Relaxed surfaces of SnHf2Ni9 (P4/mmm)

Miller indices refer to the conventional cell with roughly a = 3.7 Å, c = 11.0 Å. A slab's termination, or an adsorbate's site, needn't be the most stable one. Unless it was free, the lattice is the bulk crystal's, which may come from another functional.

A (001) slab (2 Hf, 9 Ni and 1 Sn atoms), relaxed in PBEsol with the first 4 atoms held:
12
Lattice="3.6803 0 0 0 3.6803 0 0 0 24.1708" pbc="T T F"
Hf 0 0 11.169
Ni 1.84 1.84 11.163
Ni 1.84 0 13.007
Ni 0 1.84 13.007
Sn 0 0 7.365
Ni 1.84 1.84 7.697
Ni 1.84 0 9.341
Ni 0 1.84 9.341
Hf 0 0 14.879
Ni 1.84 1.84 14.877
Ni 1.84 0 16.611
Ni 0 1.84 16.611

A (113) slab (10 Hf, 45 Ni and 5 Sn atoms), relaxed in PBEsol:
60
Lattice="5.2048 0 0 2.6024 13.5002 0 0 0 23.5022" pbc="T T F"
Sn 5.205 8.991 7.263
Hf 2.602 4.49 7.483
Hf 2.602 13.463 7.494
Ni 2.602 0 7.591
Ni 1.321 2.217 7.571
Ni 3.884 2.217 7.571
Ni 5.205 4.525 7.567
Ni 3.937 6.739 7.626
Ni 6.472 6.739 7.626
Ni 2.602 9.014 7.617
Ni 3.881 11.208 7.588
Ni 6.528 11.208 7.588
Ni 1.278 0.715 9.634
Ni 3.927 0.715 9.634
Ni 2.602 3.009 9.625
Hf 5.205 2.985 9.587
Ni 1.326 5.224 9.611
Ni 3.879 5.224 9.611
Ni 5.205 7.512 9.648
Ni 3.93 9.714 9.638
Ni 6.479 9.714 9.638
Ni 2.602 11.987 9.616
Hf 5.205 11.975 9.612
Sn 2.602 7.494 9.661
Ni 1.3 3.723 11.727
Ni 3.905 3.723 11.727
Hf 2.602 10.466 11.744
Ni 5.205 10.462 11.749
Hf 2.602 1.484 11.758
Ni 5.205 1.488 11.753
Ni 2.602 5.975 11.751
Sn 5.205 5.975 11.751
Ni 3.905 8.228 11.775
Ni 6.504 8.228 11.775
Ni 3.904 12.725 11.751
Ni 6.506 12.725 11.751
Sn 2.602 4.456 13.841
Ni 1.275 2.237 13.865
Ni 3.93 2.237 13.865
Ni 5.205 4.439 13.854
Ni 1.326 6.727 13.891
Ni 3.879 6.727 13.891
Ni 2.602 8.942 13.877
Hf 5.205 8.965 13.915
Ni 3.927 11.236 13.868
Ni 6.482 11.236 13.868
Hf 2.602 13.476 13.89
Ni 5.205 13.464 13.886
Ni 1.324 0.743 15.914
Ni 3.881 0.743 15.914
Ni 2.602 2.937 15.885
Ni 1.268 5.212 15.876
Ni 3.937 5.212 15.876
Ni 5.205 7.426 15.935
Ni 3.884 9.734 15.932
Ni 6.526 9.734 15.932
Ni 2.602 11.95 15.911
Hf 2.602 7.46 16.019
Hf 5.205 11.988 16.008
Sn 5.205 2.96 16.239

A (100) slab (6 Hf, 27 Ni and 3 Sn atoms), relaxed in PBEsol with the first 12 atoms held:
36
Lattice="3.6803 0 0 0 11.0138 0 0 0 24.2008" pbc="T T F"
Ni 1.84 0 11.18
Ni 0 1.843 11.18
Ni 1.84 3.663 11.18
Ni 0 5.507 11.18
Ni 1.84 7.351 11.18
Ni 0 9.171 11.18
Sn 0 0 13.021
Ni 1.84 1.843 13.021
Hf 0 3.669 13.021
Ni 1.84 5.507 13.021
Hf 0 7.345 13.021
Ni 1.84 9.171 13.021
Ni 1.84 0 7.59
Ni 0 1.824 7.577
Ni 1.84 3.652 7.56
Ni 0 5.507 7.558
Ni 1.84 7.361 7.56
Ni 0 9.19 7.577
Sn 0 0 9.332
Ni 1.84 1.838 9.321
Hf 0 3.674 9.302
Ni 1.84 5.507 9.298
Hf 0 7.34 9.302
Ni 1.84 9.176 9.321
Ni 1.84 0 14.822
Ni 0 1.844 14.884
Ni 1.84 3.646 14.896
Ni 0 5.507 14.882
Ni 1.84 7.367 14.896
Ni 0 9.17 14.884
Ni 1.84 1.778 16.475
Ni 1.84 5.507 16.473
Ni 1.84 9.235 16.475
Hf 0 3.66 16.749
Hf 0 7.354 16.749
Sn 0 0 16.945

A (112) slab (10 Hf, 45 Ni and 5 Sn atoms), relaxed in PBEsol with the first 24 atoms held:
60
Lattice="5.2048 0 0 0 12.1817 0 0 0 26.3759" pbc="T T F"
Ni 0 8.846 11.029
Sn 2.602 8.846 11.029
Ni 1.301 6.624 11.418
Ni 3.904 6.624 11.418
Hf 0 4.417 11.815
Ni 2.602 4.422 11.817
Ni 1.301 2.199 12.206
Ni 3.904 2.199 12.206
Ni 0 12.158 12.594
Hf 2.602 12.163 12.597
Ni 1.301 9.956 12.993
Ni 3.904 9.956 12.993
Sn 0 7.734 13.382
Ni 2.602 7.734 13.382
Ni 1.301 5.512 13.771
Ni 3.904 5.512 13.771
Ni 0 3.31 14.17
Hf 2.602 3.305 14.168
Ni 1.301 1.087 14.559
Ni 3.904 1.087 14.559
Ni 2.602 11.046 14.947
Hf 0 11.051 14.95
Ni 1.301 8.844 15.346
Ni 3.904 8.844 15.346
Ni 1.219 4.285 7.698
Ni 3.986 4.285 7.698
Hf 2.602 2.15 7.913
Ni 0 2.138 7.977
Sn 0 9.924 8.424
Ni 1.32 12.138 8.378
Ni 3.885 12.138 8.378
Ni 2.602 10 8.773
Ni 1.252 7.775 9.156
Ni 3.953 7.775 9.156
Ni 0 5.592 9.446
Hf 2.602 5.556 9.422
Ni 1.334 3.295 9.886
Ni 3.871 3.295 9.886
Hf 0 1.073 10.241
Ni 2.602 1.074 10.245
Ni 1.274 11.031 10.654
Ni 3.931 11.031 10.654
Ni 0 6.591 15.73
Sn 2.602 6.618 15.712
Ni 1.276 4.429 16.111
Ni 3.929 4.429 16.111
Hf 0 2.206 16.513
Ni 2.602 2.169 16.518
Ni 1.319 12.123 16.96
Ni 3.886 12.123 16.96
Ni 0 9.895 17.233
Hf 2.602 9.909 17.319
Ni 1.266 7.703 17.583
Ni 3.939 7.703 17.583
Ni 2.602 5.483 17.983
Sn 0 5.56 18.336
Ni 1.336 3.328 18.378
Ni 3.869 3.328 18.378
Ni 0 1.186 18.719
Hf 2.602 1.178 18.79
